Relaxed structures: In0.125Ga0.875As/Al0.9375Ga0.0625As on GaAs(001)

Each layer is strained to the substrate's lattice, and an alloy is one quasirandom cell.

A superlattice of the two layers (Al23As48Ga21In4), relaxed in r2SCAN:
96
Lattice="7.9917 0 0 0 7.9917 0 0 0 34.3065" pbc="T T T"
Ga 0.024 4.019 0.71
Ga 3.975 4.015 0.722
In 0.025 7.976 0.709
Ga 3.969 7.972 0.724
As 5.999 4.091 2.087
As 1.997 3.999 2.185
As 5.903 7.895 2.169
As 2.084 0.003 2.268
Ga 2.016 2.017 3.649
In 5.984 2.018 3.626
Ga 2.012 5.98 3.645
Ga 5.98 5.974 3.633
As 0.088 1.998 5.133
As 3.998 5.978 5.074
As 7.989 5.992 5.053
As 3.914 2.006 5.155
Ga 0.015 4.011 6.509
Ga 3.984 4.009 6.511
Ga 0.014 7.976 6.51
Ga 3.982 7.973 6.513
As 5.994 0 7.922
As 2.012 4.01 7.922
As 5.982 3.996 7.901
As 1.998 7.979 7.943
Ga 2.013 2.013 9.334
Ga 5.978 2.012 9.333
Ga 2.011 5.981 9.334
Ga 5.976 5.98 9.331
As 0.001 2.086 10.71
As 0.009 5.911 10.69
As 3.995 1.995 10.79
As 3.981 5.997 10.769
Ga 0.019 4.013 12.196
Ga 3.982 4.01 12.199
In 0.021 7.983 12.218
Ga 3.977 7.978 12.211
As 5.997 4.083 13.576
As 2.002 3.996 13.659
As 5.898 7.903 13.675
As 2.094 0.006 13.757
Ga 2.023 2.022 15.134
In 5.978 2.024 15.137
Ga 2.019 5.974 15.123
Ga 5.975 5.968 15.12
As 0.001 5.988 16.529
As 0.099 2.001 16.626
As 3.996 5.967 16.572
As 3.903 2.017 16.67
Al 0.021 4.016 17.993
Al 3.978 4.015 18.038
Al 0.02 7.969 17.984
Al 3.978 7.967 17.996
As 1.987 4.018 19.448
As 6.006 3.999 19.405
As 1.996 7.967 19.429
As 5.999 7.987 19.388
Al 1.995 1.993 20.826
Al 5.998 1.994 20.814
Al 5.998 5.996 20.822
Al 1.995 5.997 20.867
As 4 1.996 22.236
As 7.988 1.995 22.241
As 4.008 5.994 22.252
As 7.981 5.995 22.258
Al 3.999 0.002 23.66
Al 7.989 0.002 23.661
Al 3.999 3.993 23.661
Al 7.989 3.993 23.662
As 1.996 0.001 25.07
As 5.996 0.006 25.073
As 1.997 3.994 25.075
As 5.994 3.989 25.078
Al 1.994 1.994 26.489
Al 5.997 1.994 26.494
Al 1.993 5.997 26.486
Ga 5.996 5.997 26.488
As 3.996 1.986 27.893
As 7.989 1.995 27.911
As 0.001 5.997 27.916
As 3.992 6.004 27.899
Al 4 0.004 29.328
Al 7.985 0.004 29.336
Al 4 3.991 29.283
Al 7.984 3.992 29.325
As 2 0.01 30.744
As 2.02 3.986 30.702
As 5.968 3.993 30.722
As 5.989 0.003 30.763
Al 2.016 5.975 32.114
Al 2.018 2.018 32.157
Al 5.971 2.017 32.167
Al 5.969 5.976 32.156
As 0.003 2.096 33.524
As 0.018 5.901 33.482
As 3.99 1.998 33.621
As 3.968 5.993 33.58
